Relaxed point defects in Na8Bi7SbO24 (R3)

Each is one defect in a periodic cell, named by the atoms that it adds and removes. Nearby atoms may have rearranged, and its site needn't be the most stable one. Unless it was free, the lattice is the bulk crystal's, which may come from another functional.

One interstitial Sb atom (Bi21Na24O72Sb4, charge +5), loosely relaxed in r2SCAN:
121
Lattice="8.3273 4.8078 0 8.3273 -4.8078 0 0 3.2052 -21.2084" pbc="T T T"
Sb 5.548 3.198 -21.156
Na 8.427 1.535 -20.642
Na 13.894 1.723 -20.648
Na 10.988 6.363 -20.648
O 9.582 -0.25 -19.857
O 14.861 3.617 -19.861
O 6.507 4.425 -19.853
O 8.874 6.254 -19.852
O 11.772 1.432 -19.763
O 6.142 1.757 -19.847
O 4.006 3.414 -19.848
O 9.241 3.525 -19.761
O 12.306 4.664 -19.766
Bi 8.33 -1.599 -18.761
Bi 11.109 3.204 -18.712
Sb 5.545 -0.09 -18.515
Sb 11.029 0.059 -18.509
Sb 8.421 4.849 -18.502
Bi 5.553 3.208 -18.2
O 7.289 -0.134 -17.593
O 1.793 3.38 -17.586
O 7.576 6.379 -17.592
O 10.354 1.605 -17.522
O 12.87 3.365 -17.52
O 10.096 4.653 -17.515
O 4.914 1.432 -17.394
O 7.408 3.542 -17.389
O 4.34 4.65 -17.392
Na 2.755 1.59 -16.222
Na 8.356 1.592 -16.225
Na 13.882 1.638 -16.224
Na 8.333 -1.599 -15.194
Na 11.106 3.209 -15.23
Na 5.558 3.213 -14.554
O 3.76 0.289 -14.487
O 9.32 0.293 -14.497
O 6.718 1.363 -14.514
O 12.244 1.416 -14.482
O 3.377 3.121 -14.507
O 8.987 3.119 -14.478
O 14.534 3.118 -14.492
O 6.573 5.147 -14.509
O 9.468 6.215 -14.489
Bi 5.552 -0.01 -13.433
Bi 11.096 0.009 -13.424
Bi 8.34 4.816 -13.418
Bi 2.768 1.607 -13.082
Bi 8.333 1.596 -13.085
Bi 13.886 1.613 -13.082
O 10.39 -1.505 -12.078
O 7.214 0.141 -12.081
O 12.802 0.094 -12.125
O 4.625 1.417 -12.126
O 10.15 1.369 -12.068
O 15.703 1.367 -12.067
O 7.557 3.292 -12.129
O 13.165 3.301 -12.079
O 9.998 4.949 -12.067
Na 8.328 -1.593 -11.02
Na 5.55 3.204 -10.973
Na 11.109 3.203 -11.019
Na 5.561 0.005 -10.247
Na 11.105 -0.006 -10.211
Na 8.323 4.815 -10.214
O 9.037 -0.092 -9.153
O 0.955 1.841 -9.164
O 12.057 1.842 -9.166
O 3.888 3.066 -9.151
O 9.429 3.066 -9.164
O 6.637 -1.712 -9.118
O 3.528 -0.082 -9.121
O 6.487 1.808 -9.118
O 6.265 4.717 -9.15
Bi 2.77 1.612 -8.15
Bi 8.334 1.601 -8.151
Bi 13.87 1.596 -8.151
Bi 8.333 -1.607 -7.814
Bi 5.549 3.218 -7.803
Bi 11.09 3.204 -7.822
O 2.114 0.086 -6.753
O 7.188 -3.012 -6.744
O 10.109 -1.89 -6.734
O 7.717 0.085 -6.728
O 13.218 0.088 -6.737
O 4.389 1.839 -6.721
O 9.966 1.803 -6.741
O 7.339 2.921 -6.739
O 12.859 2.881 -6.728
Na 5.546 -0.002 -6.445
Na 11.094 0.002 -5.983
Na 8.323 4.809 -5.951
Na 2.76 1.602 -5.038
Na 8.328 1.608 -5.038
Na 13.873 1.589 -5.038
O 6.636 -1.429 -3.87
O 3.77 -0.239 -3.871
O 6.233 1.65 -3.872
O 9.136 -3.323 -3.735
O 12.006 -1.466 -3.66
O 14.954 -0.051 -3.741
O 11.92 1.516 -3.652
O 9.213 3.362 -3.742
O 9.362 -0.05 -3.648
Bi 5.546 -0.005 -2.885
Bi 8.405 -1.666 -2.758
Bi 11.011 3.157 -2.759
Bi 5.552 3.297 -2.762
Bi 8.324 4.804 -2.457
Bi 11.095 -0.004 -2.387
O 7.649 -3.095 -1.388
O 1.819 -0.29 -1.385
O 7.169 3.364 -1.39
O 9.892 -1.335 -1.283
O 4.626 -1.244 -1.259
O 12.851 -0.395 -1.283
O 7.084 -0.188 -1.259
O 4.937 1.409 -1.262
O 10.55 1.705 -1.284
Na 11.01 -3.133 -0.522
Na 13.848 1.479 -0.526
Na 8.433 1.638 -0.517

One interstitial Sb atom (Bi21Na24O72Sb4, charge +3), loosely relaxed in r2SCAN:
121
Lattice="8.3273 4.8078 0 8.3273 -4.8078 0 0 3.2052 -21.2084" pbc="T T T"
Na 2.777 1.602 -20.778
Na 8.327 1.599 -20.749
Na 13.875 1.606 -20.747
O 9.501 -0.134 -19.695
O 6.242 1.446 -19.697
O 11.792 1.44 -19.697
O 3.677 3.467 -19.68
O 9.246 3.49 -19.707
O 14.794 3.496 -19.708
O 6.731 4.673 -19.705
O 12.264 4.696 -19.677
O 9.043 6.254 -19.677
Bi 8.323 -1.605 -18.729
Bi 5.557 3.204 -18.732
Bi 11.104 3.194 -18.732
Sb 5.557 -0.006 -18.443
Sb 11.103 -0.001 -18.438
Sb 8.325 4.799 -18.445
O 7.235 -0.284 -17.392
O 4.978 1.594 -17.392
O 10.499 1.59 -17.395
O 1.68 3.506 -17.388
O 7.249 3.484 -17.398
O 12.804 3.478 -17.406
O 4.464 4.529 -17.402
O 10 4.497 -17.391
O 7.719 6.397 -17.407
Na 2.779 1.595 -16.943
Na 8.33 1.598 -16.571
Na 13.886 1.598 -16.534
Na 8.32 -1.59 -15.643
Na 5.584 3.211 -15.646
Na 11.104 3.175 -15.646
O 3.865 0.163 -14.574
O 3.49 3.26 -14.567
O 9.326 6.189 -14.566
O 12.205 1.556 -14.393
O 14.694 3.076 -14.386
O 6.439 4.979 -14.393
O 9.243 0.161 -14.339
O 6.626 1.543 -14.334
O 9.138 3.11 -14.33
Bi 2.787 1.601 -13.574
Bi 5.626 -0.056 -13.427
Bi 11.125 0.083 -13.425
Bi 8.255 4.775 -13.423
Bi 13.885 1.602 -13.076
Bi 8.333 1.602 -13.041
O 12.738 0.151 -12.031
O 7.132 0.26 -11.953
O 15.713 1.327 -12.027
O 7.773 3.314 -11.95
O 13.201 3.321 -12.033
O 10.096 1.223 -11.949
O 4.324 1.416 -11.942
O 2.17 3.025 -11.947
O 10.181 5.172 -11.941
Na 8.248 -1.521 -11.124
Na 11.082 3.088 -11.127
Na 5.673 3.239 -11.125
Sb 2.781 1.605 -10.623
Na 5.644 -0.079 -10.127
Na 11.136 0.118 -10.122
Na 8.216 4.779 -10.125
O 6.754 -1.861 -9.288
O 3.391 0.183 -9.294
O 1.237 1.792 -9.302
O 12.116 1.981 -9.291
O 3.706 2.844 -9.298
O 6.115 4.701 -9.289
O 9.016 -0.111 -9.206
O 6.499 1.878 -9.213
O 9.473 3.06 -9.207
Bi 8.328 1.607 -8.164
Bi 13.879 1.604 -8.2
Bi 8.263 -1.544 -7.816
Bi 11.09 3.128 -7.818
Bi 5.626 3.238 -7.82
Bi 2.774 1.605 -7.672
O 7.256 -3.137 -6.902
O 7.524 0.13 -6.851
O 13.08 0.097 -6.903
O 12.967 3.042 -6.896
O 10.007 1.658 -6.845
O 7.44 3.034 -6.845
O 10.018 -1.774 -6.661
O 2.074 -0.051 -6.667
O 4.556 1.831 -6.666
Na 5.566 -0.01 -5.581
Na 11.103 0.03 -5.583
Na 8.3 4.805 -5.581
Na 8.321 1.607 -4.767
Na 13.878 1.605 -4.735
Na 2.775 1.61 -4.391
O 8.962 -3.291 -3.832
O 6.531 -1.331 -3.832
O 12.1 -1.296 -3.837
O 3.919 -0.205 -3.839
O 9.449 -0.169 -3.821
O 14.998 -0.177 -3.827
O 6.229 1.517 -3.814
O 11.776 1.52 -3.83
O 9.297 3.475 -3.825
Bi 8.32 -1.596 -2.766
Bi 5.556 3.207 -2.761
Bi 11.098 3.201 -2.774
Bi 5.551 -0.002 -2.438
Bi 11.102 0.007 -2.439
Bi 8.317 4.811 -2.437
O 7.628 -3.113 -1.413
O 9.998 -1.464 -1.434
O 4.429 -1.446 -1.416
O 7.356 -0.253 -1.402
O 12.909 -0.25 -1.405
O 1.817 -0.229 -1.431
O 4.827 1.689 -1.43
O 10.404 1.695 -1.415
O 7.208 3.366 -1.402
Na 2.767 1.6 -0.373
Na 8.325 1.599 -0.397
Na 13.874 1.607 -0.397

One interstitial Sb atom (Bi21Na24O72Sb4, charge +4, atomic moments summing to 0.9 μB), loosely relaxed in r2SCAN:
121
Lattice="8.3273 4.8078 0 8.3273 -4.8078 0 0 3.2052 -21.2084" pbc="T T T"
Sb 5.543 3.208 -20.974
Na 8.391 1.535 -20.615
Na 2.667 1.578 -20.606
Na 13.898 1.702 -20.61
O 9.563 -0.258 -19.885
O 14.863 3.615 -19.887
O 8.861 6.267 -19.885
O 11.735 1.44 -19.836
O 6.12 1.722 -19.807
O 3.965 3.455 -19.809
O 9.25 3.544 -19.842
O 6.545 4.447 -19.809
O 12.309 4.639 -19.839
Bi 8.32 -1.601 -18.784
Bi 11.097 3.208 -18.796
Sb 5.524 -0.086 -18.556
Sb 11.03 0.066 -18.553
Sb 8.406 4.834 -18.556
Bi 5.541 3.207 -17.898
O 7.267 -0.162 -17.6
O 10.293 1.63 -17.609
O 12.864 3.305 -17.603
O 1.765 3.408 -17.594
O 10.128 4.686 -17.606
O 7.603 6.381 -17.599
O 4.813 1.279 -17.364
O 7.572 3.541 -17.362
O 4.245 4.81 -17.363
Na 2.749 1.585 -16.279
Na 8.348 1.601 -16.279
Na 13.879 1.634 -16.275
Na 8.336 -1.598 -15.362
Na 11.111 3.206 -15.418
O 3.733 0.242 -14.486
O 9.312 0.274 -14.535
O 6.708 1.395 -14.54
O 12.229 1.465 -14.48
O 3.42 3.112 -14.54
O 9.045 3.107 -14.48
O 14.563 3.113 -14.523
O 6.552 5.108 -14.539
O 9.463 6.234 -14.527
Na 5.559 3.204 -13.89
Bi 5.561 -0.015 -13.481
Bi 11.099 0.003 -13.483
Bi 8.346 4.814 -13.478
Bi 2.763 1.604 -13.126
Bi 8.345 1.581 -13.126
Bi 13.901 1.617 -13.123
O 12.84 0.044 -12.203
O 4.651 1.465 -12.198
O 7.515 3.284 -12.202
O 10.399 -1.506 -12.117
O 7.216 0.141 -12.111
O 10.154 1.341 -12.092
O 15.711 1.357 -12.105
O 13.192 3.305 -12.096
O 9.986 4.959 -12.092
Na 8.334 -1.603 -11.06
Na 11.112 3.197 -11.068
Na 5.559 3.202 -10.916
Na 5.569 0.001 -10.252
Na 11.088 -0.018 -10.244
Na 8.323 4.829 -10.242
O 6.654 -1.742 -9.151
O 3.501 -0.081 -9.159
O 9.029 -0.089 -9.165
O 0.966 1.847 -9.173
O 12.065 1.833 -9.18
O 9.429 3.055 -9.182
O 6.493 1.825 -9.128
O 3.892 3.069 -9.14
O 6.267 4.71 -9.14
Bi 2.775 1.606 -8.144
Bi 8.331 1.6 -8.146
Bi 13.875 1.598 -8.146
Bi 8.333 -1.606 -7.821
Bi 5.552 3.208 -7.781
Bi 11.096 3.201 -7.84
O 2.118 0.079 -6.762
O 9.975 1.797 -6.754
O 7.19 -3.008 -6.747
O 10.111 -1.89 -6.737
O 7.702 0.083 -6.738
O 13.221 0.09 -6.73
O 4.401 1.809 -6.721
O 7.347 2.918 -6.731
O 12.869 2.9 -6.746
Na 5.553 -0.014 -6.168
Na 11.099 -0.001 -5.937
Na 8.329 4.81 -5.908
Na 2.765 1.589 -5.011
Na 8.33 1.609 -5.011
Na 13.882 1.603 -5.012
O 9.105 -3.309 -3.76
O 6.609 -1.382 -3.821
O 3.82 -0.228 -3.812
O 14.96 -0.076 -3.765
O 6.223 1.612 -3.813
O 9.24 3.383 -3.762
O 12.013 -1.456 -3.662
O 9.371 -0.052 -3.654
O 11.916 1.524 -3.651
Bi 8.392 -1.655 -2.75
Bi 5.552 0 -2.719
Bi 11.021 3.171 -2.74
Bi 5.561 3.292 -2.747
Bi 8.322 4.804 -2.466
Bi 11.098 0.002 -2.376
O 7.64 -3.099 -1.408
O 1.813 -0.268 -1.397
O 7.183 3.37 -1.399
O 9.899 -1.352 -1.299
O 12.865 -0.373 -1.295
O 10.53 1.712 -1.293
O 4.595 -1.206 -1.166
O 7.07 -0.218 -1.163
O 4.973 1.428 -1.168
Na 11.028 -3.139 -0.493
Na 13.849 1.505 -0.5
Na 8.415 1.636 -0.501

One interstitial Sb atom (Bi21Na24O72Sb4, charge +2, atomic moments summing to 0.8 μB), loosely relaxed in r2SCAN:
121
Lattice="8.3273 4.8078 0 8.3273 -4.8078 0 0 3.2052 -21.2084" pbc="T T T"
Na 2.776 1.599 -20.774
Na 8.33 1.599 -20.747
Na 13.877 1.609 -20.744
O 9.503 -0.14 -19.701
O 11.784 1.443 -19.705
O 6.236 1.451 -19.703
O 3.681 3.471 -19.688
O 9.25 3.494 -19.708
O 14.798 3.503 -19.714
O 6.732 4.669 -19.71
O 12.267 4.69 -19.685
O 9.037 6.257 -19.683
Bi 8.321 -1.605 -18.724
Bi 5.557 3.207 -18.727
Bi 11.108 3.195 -18.725
Sb 5.556 -0.005 -18.446
Sb 11.104 0 -18.442
Sb 8.324 4.802 -18.447
O 7.237 -0.272 -17.398
O 4.968 1.593 -17.399
O 10.491 1.589 -17.399
O 1.685 3.502 -17.395
O 7.254 3.481 -17.401
O 12.812 3.47 -17.411
O 4.468 4.541 -17.411
O 10.002 4.508 -17.398
O 7.708 6.397 -17.413
Na 2.776 1.596 -16.856
Na 8.329 1.603 -16.489
Na 13.887 1.597 -16.458
Na 8.324 -1.585 -15.608
Na 5.58 3.208 -15.609
Na 11.102 3.181 -15.606
O 3.885 0.156 -14.593
O 3.492 3.286 -14.582
O 9.304 6.179 -14.584
O 12.211 1.564 -14.391
O 14.701 3.059 -14.389
O 6.426 4.978 -14.388
O 9.247 0.172 -14.35
O 6.641 1.536 -14.347
O 9.13 3.107 -14.338
Bi 2.784 1.601 -13.579
Bi 5.625 -0.067 -13.436
Bi 11.129 0.085 -13.424
Bi 8.252 4.783 -13.423
Bi 13.884 1.603 -13.062
Bi 8.337 1.603 -13.039
O 7.139 0.25 -11.964
O 12.739 0.152 -12.025
O 10.101 1.233 -11.955
O 15.708 1.329 -12.019
O 7.762 3.314 -11.956
O 13.202 3.317 -12.027
O 4.326 1.402 -11.911
O 2.179 3.038 -11.915
O 10.165 5.174 -11.91
Na 8.26 -1.527 -11.11
Na 11.083 3.097 -11.119
Na 5.667 3.23 -11.116
Sb 2.782 1.602 -10.628
Na 5.635 -0.082 -10.136
Na 11.131 0.103 -10.13
Na 8.219 4.782 -10.13
O 6.75 -1.856 -9.276
O 3.381 0.174 -9.323
O 1.241 1.802 -9.33
O 12.11 1.968 -9.283
O 3.718 2.835 -9.327
O 6.123 4.699 -9.282
O 9.015 -0.109 -9.207
O 6.503 1.871 -9.214
O 9.471 3.058 -9.209
Bi 8.329 1.605 -8.173
Bi 13.876 1.603 -8.199
Bi 8.263 -1.537 -7.805
Bi 11.085 3.124 -7.816
Bi 5.631 3.23 -7.815
Bi 2.772 1.605 -7.672
O 7.241 -3.134 -6.884
O 13.091 0.1 -6.888
O 12.965 3.032 -6.882
O 7.523 0.144 -6.84
O 10.001 1.651 -6.84
O 7.452 3.032 -6.842
O 2.076 -0.068 -6.651
O 10.005 -1.773 -6.639
O 4.565 1.84 -6.648
Na 5.561 -0.007 -5.618
Na 11.105 0.023 -5.614
Na 8.307 4.801 -5.614
Na 8.319 1.612 -4.836
Na 13.879 1.606 -4.806
Na 2.778 1.612 -4.482
O 8.975 -3.291 -3.828
O 6.527 -1.339 -3.835
O 12.094 -1.306 -3.832
O 3.914 -0.196 -3.834
O 9.442 -0.157 -3.817
O 14.994 -0.17 -3.825
O 6.237 1.52 -3.812
O 11.785 1.523 -3.829
O 9.291 3.465 -3.821
Bi 8.319 -1.593 -2.77
Bi 5.556 3.208 -2.763
Bi 11.094 3.201 -2.776
Bi 5.556 -0.003 -2.446
Bi 11.101 0.009 -2.445
Bi 8.318 4.807 -2.443
O 7.634 -3.113 -1.414
O 9.995 -1.458 -1.431
O 4.426 -1.44 -1.417
O 7.354 -0.257 -1.401
O 12.906 -0.251 -1.406
O 1.813 -0.234 -1.428
O 4.837 1.687 -1.427
O 10.408 1.694 -1.413
O 7.206 3.37 -1.4
Na 2.769 1.6 -0.382
Na 8.324 1.598 -0.401
Na 13.874 1.609 -0.404

O in place of one Na atom (Bi21Na23O73Sb3, charge +1), loosely relaxed in r2SCAN:
120
Lattice="8.3273 4.8078 0 8.3273 -4.8078 0 0 3.2052 -21.2084" pbc="T T T"
Na 2.789 1.587 -20.743
Na 8.339 1.586 -20.743
Na 13.897 1.586 -20.742
O 9.529 -0.158 -19.688
O 6.254 1.436 -19.686
O 11.808 1.435 -19.696
O 3.726 3.473 -19.69
O 9.278 3.477 -19.695
O 14.831 3.482 -19.69
O 6.753 4.647 -19.685
O 12.306 4.657 -19.685
O 9.034 6.242 -19.689
Bi 8.357 -1.623 -18.693
Bi 5.58 3.184 -18.688
Bi 11.135 3.186 -18.701
Sb 5.584 -0.02 -18.429
Sb 11.136 -0.019 -18.437
Sb 8.358 4.786 -18.433
O 7.273 -0.276 -17.386
O 4.982 1.568 -17.373
O 10.525 1.572 -17.393
O 1.734 3.471 -17.388
O 7.295 3.451 -17.389
O 12.845 3.453 -17.393
O 4.495 4.526 -17.394
O 10.048 4.522 -17.395
O 7.741 6.378 -17.394
Na 2.811 1.598 -16.46
Na 8.403 1.581 -16.447
Na 13.926 1.563 -16.447
Na 11.149 3.175 -15.561
Na 8.412 -1.584 -15.53
Na 5.67 3.158 -15.514
O 3.758 0.237 -14.532
O 12.329 1.473 -14.466
O 3.586 3.094 -14.514
O 9.08 3.097 -14.501
O 6.592 5.056 -14.526
O 9.52 6.275 -14.521
O 9.37 0.234 -14.406
O 14.697 3.123 -14.445
O 6.781 1.361 -14.247
Bi 5.495 -0.068 -13.499
Bi 11.243 -0.019 -13.466
Bi 8.408 4.824 -13.499
Bi 2.82 1.623 -13.143
Bi 13.997 1.571 -13.106
Bi 8.531 1.654 -13.047
O 10.086 4.933 -12.151
O 10.584 -1.504 -12.09
O 12.885 0.133 -12.085
O 4.673 1.285 -12.098
O 10.353 1.392 -12.083
O 7.728 3.322 -12.086
O 13.304 3.287 -12.061
O 7.463 6.133 -12.111
O 7.49 0.371 -11.499
Na 5.613 3.173 -11.053
Na 11.172 3.243 -11.023
O 8.364 -0.532 -10.846
Na 11.12 -0.038 -10.281
Na 8.254 4.908 -10.273
Na 5.468 -0.027 -10.155
O 8.86 -0.035 -9.481
O 3.397 -0.099 -9.15
O 0.912 1.814 -9.2
O 6.397 1.869 -9.153
O 3.811 3.023 -9.163
O 9.346 3.083 -9.178
O 6.498 -1.783 -9.139
O 11.964 1.835 -9.143
O 6.154 4.713 -9.112
Bi 2.689 1.59 -8.121
Bi 13.756 1.579 -8.072
Bi 8.194 1.706 -8.132
Bi 8.206 -1.691 -7.912
Bi 5.418 3.216 -7.767
Bi 11.016 3.208 -7.796
O 10.024 -1.779 -6.866
O 7.595 0.067 -6.942
O 7.126 -3.057 -6.761
O 1.974 0.083 -6.765
O 9.881 1.71 -6.833
O 13.057 0.079 -6.718
O 4.328 1.749 -6.74
O 12.794 2.942 -6.722
O 7.239 2.958 -6.729
Na 5.501 -0.017 -5.708
Na 10.988 -0.013 -5.676
Na 8.241 4.818 -5.672
Na 2.747 1.573 -4.828
Na 8.289 1.606 -4.827
Na 13.822 1.59 -4.821
O 6.5 -1.353 -3.853
O 8.988 -3.307 -3.836
O 12.039 -1.365 -3.836
O 3.867 -0.184 -3.839
O 9.409 -0.172 -3.833
O 14.965 -0.175 -3.832
O 6.205 1.502 -3.845
O 11.744 1.5 -3.84
O 9.272 3.449 -3.841
Bi 8.299 -1.619 -2.791
Bi 5.522 3.189 -2.79
Bi 11.075 3.189 -2.786
Bi 5.526 -0.015 -2.476
Bi 11.075 -0.015 -2.467
Bi 8.301 4.792 -2.468
O 7.612 -3.135 -1.431
O 4.414 -1.461 -1.435
O 9.96 -1.459 -1.431
O 1.78 -0.269 -1.423
O 7.33 -0.271 -1.429
O 12.884 -0.268 -1.426
O 4.841 1.671 -1.432
O 10.392 1.673 -1.424
O 7.187 3.345 -1.433
Na 2.764 1.586 -0.405
Na 8.314 1.583 -0.403
Na 13.865 1.588 -0.4

O in place of one Na atom (Bi21Na23O73Sb3, charge +3), loosely relaxed in r2SCAN:
120
Lattice="8.3273 4.8078 0 8.3273 -4.8078 0 0 3.2052 -21.2084" pbc="T T T"
Na 2.787 1.591 -20.745
Na 8.335 1.589 -20.745
Na 13.893 1.589 -20.744
O 9.521 -0.147 -19.678
O 6.249 1.444 -19.668
O 11.803 1.441 -19.685
O 3.716 3.481 -19.673
O 9.265 3.484 -19.685
O 14.821 3.49 -19.678
O 6.741 4.655 -19.673
O 12.3 4.668 -19.674
O 9.024 6.25 -19.68
Bi 8.348 -1.614 -18.688
Bi 5.569 3.192 -18.676
Bi 11.127 3.197 -18.701
Sb 5.574 -0.011 -18.418
Sb 11.124 -0.009 -18.427
Sb 8.347 4.796 -18.427
O 7.262 -0.271 -17.379
O 4.981 1.576 -17.358
O 10.517 1.586 -17.391
O 1.718 3.485 -17.38
O 7.28 3.469 -17.381
O 12.83 3.467 -17.386
O 4.479 4.535 -17.379
O 10.037 4.534 -17.395
O 7.729 6.388 -17.39
Na 2.803 1.606 -16.453
Na 8.38 1.596 -16.486
Na 13.907 1.582 -16.428
Na 11.128 3.184 -15.576
Na 8.377 -1.558 -15.533
Na 5.653 3.174 -15.499
O 9.056 3.153 -14.552
O 3.703 0.26 -14.539
O 3.567 3.103 -14.491
O 6.558 5.074 -14.511
O 9.487 6.319 -14.508
O 9.363 0.26 -14.441
O 12.3 1.502 -14.449
O 14.659 3.132 -14.446
O 6.762 1.354 -14.236
Bi 5.437 -0.064 -13.523
Bi 11.227 -0.003 -13.473
Bi 8.382 4.861 -13.509
Bi 2.779 1.64 -13.13
Bi 13.97 1.589 -13.088
Bi 8.536 1.703 -13.138
O 10.528 -1.464 -12.085
O 12.851 0.145 -12.076
O 4.645 1.298 -12.109
O 15.76 1.327 -12.088
O 10.297 1.393 -12.086
O 7.714 3.307 -12.115
O 10.05 4.942 -12.148
O 13.292 3.311 -12.044
O 7.53 0.363 -11.455
Na 5.614 3.173 -11.054
Na 11.137 3.244 -11.016
O 8.268 -0.544 -10.796
Na 11.194 -0.033 -10.279
Na 8.257 4.919 -10.256
Na 5.439 -0.04 -10.131
O 8.855 -0.031 -9.632
O 3.383 -0.103 -9.168
O 0.918 1.848 -9.194
O 11.976 1.849 -9.163
O 6.408 1.857 -9.153
O 3.825 3.011 -9.171
O 9.354 3.079 -9.196
O 6.543 -1.784 -9.099
O 6.156 4.705 -9.116
Bi 2.704 1.585 -8.126
Bi 13.748 1.564 -8.074
Bi 8.198 1.741 -8.121
Bi 8.216 -1.763 -7.818
Bi 5.416 3.215 -7.761
Bi 11.025 3.209 -7.801
O 7.633 0.058 -6.986
O 10.046 -1.804 -6.826
O 1.974 0.081 -6.777
O 9.89 1.706 -6.847
O 13.043 0.073 -6.724
O 4.336 1.737 -6.747
O 15.432 1.701 -6.723
O 12.807 2.942 -6.734
O 7.234 2.952 -6.716
Na 5.514 -0.015 -5.715
Na 10.989 -0.008 -5.663
Na 8.26 4.781 -5.655
Na 2.741 1.58 -4.835
Na 8.294 1.607 -4.805
Na 13.821 1.59 -4.812
O 6.507 -1.345 -3.858
O 8.986 -3.307 -3.827
O 12.038 -1.361 -3.829
O 3.867 -0.186 -3.84
O 9.41 -0.173 -3.826
O 14.968 -0.173 -3.824
O 6.204 1.508 -3.841
O 11.738 1.5 -3.835
O 9.271 3.452 -3.832
Bi 8.297 -1.617 -2.785
Bi 5.521 3.195 -2.785
Bi 11.074 3.193 -2.782
Bi 5.524 -0.014 -2.478
Bi 11.073 -0.014 -2.458
Bi 8.299 4.793 -2.456
O 7.611 -3.129 -1.423
O 4.412 -1.455 -1.433
O 9.954 -1.452 -1.42
O 1.779 -0.267 -1.417
O 7.325 -0.268 -1.426
O 12.881 -0.266 -1.418
O 4.839 1.674 -1.43
O 10.393 1.679 -1.418
O 7.181 3.35 -1.423
Na 2.764 1.594 -0.407
Na 8.312 1.588 -0.408
Na 13.865 1.595 -0.404

O in place of one Na atom (Bi21Na23O73Sb3, charge -1), loosely relaxed in r2SCAN:
120
Lattice="8.3273 4.8078 0 8.3273 -4.8078 0 0 3.2052 -21.2084" pbc="T T T"
Na 2.786 1.595 -20.743
Na 8.338 1.595 -20.743
Na 13.89 1.594 -20.74
O 9.519 -0.152 -19.711
O 6.245 1.445 -19.714
O 11.795 1.446 -19.714
O 3.719 3.491 -19.719
O 9.272 3.49 -19.72
O 14.824 3.491 -19.718
O 6.744 4.651 -19.716
O 12.297 4.652 -19.714
O 9.018 6.254 -19.718
Bi 8.347 -1.615 -18.703
Bi 5.569 3.193 -18.705
Bi 11.122 3.195 -18.704
Sb 5.572 -0.012 -18.454
Sb 11.123 -0.011 -18.454
Sb 8.347 4.797 -18.458
O 7.264 -0.261 -17.423
O 4.938 1.576 -17.425
O 10.49 1.578 -17.426
O 1.739 3.452 -17.425
O 7.289 3.453 -17.429
O 12.841 3.454 -17.422
O 4.49 4.551 -17.427
O 10.042 4.552 -17.43
O 7.714 6.384 -17.428
Na 2.803 1.593 -16.367
Na 8.356 1.591 -16.416
Na 13.922 1.584 -16.363
Na 8.382 -1.603 -15.474
Na 5.608 3.207 -15.486
Na 11.158 3.171 -15.491
O 9.396 0.238 -14.551
O 3.735 0.251 -14.532
O 6.737 1.428 -14.542
O 12.303 1.424 -14.515
O 3.529 3.081 -14.527
O 9.078 3.149 -14.55
O 14.642 3.093 -14.497
O 6.566 5.067 -14.535
O 9.478 6.263 -14.496
Bi 5.537 -0.002 -13.525
Bi 11.196 -0.028 -13.474
Bi 8.358 4.814 -13.466
Bi 8.444 1.631 -13.202
Bi 2.793 1.608 -13.115
Bi 13.946 1.602 -13.109
O 10.523 -1.504 -12.101
O 12.836 0.137 -12.104
O 4.619 1.347 -12.101
O 10.257 1.37 -12.147
O 7.681 3.276 -12.126
O 13.177 3.285 -12.132
O 10.041 4.918 -12.124
O 7.369 6.035 -12.065
O 7.208 0.244 -11.917
O 7.783 -0.937 -11.533
Na 5.597 3.206 -11.045
Na 11.125 3.183 -11.016
Na 10.989 -0.077 -10.254
Na 5.533 -0.064 -10.194
Na 8.32 4.894 -10.232
O 6.563 -1.744 -9.071
O 3.46 -0.091 -9.094
O 0.951 1.804 -9.091
O 6.494 1.839 -9.124
O 12.02 1.824 -9.099
O 3.857 3.034 -9.121
O 9.395 3.077 -9.09
O 6.226 4.717 -9.111
O 9.065 -0.037 -9.046
Bi 2.743 1.599 -8.06
Bi 8.296 1.607 -8.054
Bi 13.844 1.59 -8.06
Bi 8.289 -1.601 -7.837
Bi 5.518 3.198 -7.783
Bi 11.071 3.203 -7.753
O 7.193 -3.04 -6.718
O 10.08 -1.858 -6.713
O 2.085 0.08 -6.683
O 7.6 0.07 -6.719
O 13.156 0.064 -6.707
O 4.411 1.77 -6.705
O 9.939 1.806 -6.666
O 12.853 2.918 -6.674
O 7.305 2.95 -6.697
Na 5.522 -0.018 -5.732
Na 11.053 0.003 -5.737
Na 8.309 4.814 -5.733
Na 2.755 1.607 -4.881
Na 8.301 1.596 -4.877
Na 13.866 1.593 -4.882
O 9.021 -3.295 -3.8
O 6.497 -1.364 -3.805
O 12.052 -1.361 -3.806
O 3.874 -0.146 -3.802
O 9.426 -0.147 -3.801
O 14.978 -0.15 -3.801
O 6.245 1.513 -3.8
O 11.797 1.512 -3.8
O 9.274 3.445 -3.804
Bi 8.314 -1.605 -2.78
Bi 5.539 3.203 -2.777
Bi 11.091 3.204 -2.78
Bi 5.54 -0.002 -2.453
Bi 11.093 -0.001 -2.454
Bi 8.317 4.806 -2.453
O 7.631 -3.119 -1.408
O 4.421 -1.441 -1.408
O 9.972 -1.44 -1.41
O 1.795 -0.261 -1.403
O 7.345 -0.261 -1.404
O 12.896 -0.262 -1.402
O 4.856 1.688 -1.407
O 10.407 1.689 -1.408
O 7.197 3.368 -1.408
Na 2.768 1.6 -0.407
Na 8.32 1.599 -0.408
Na 13.872 1.598 -0.407
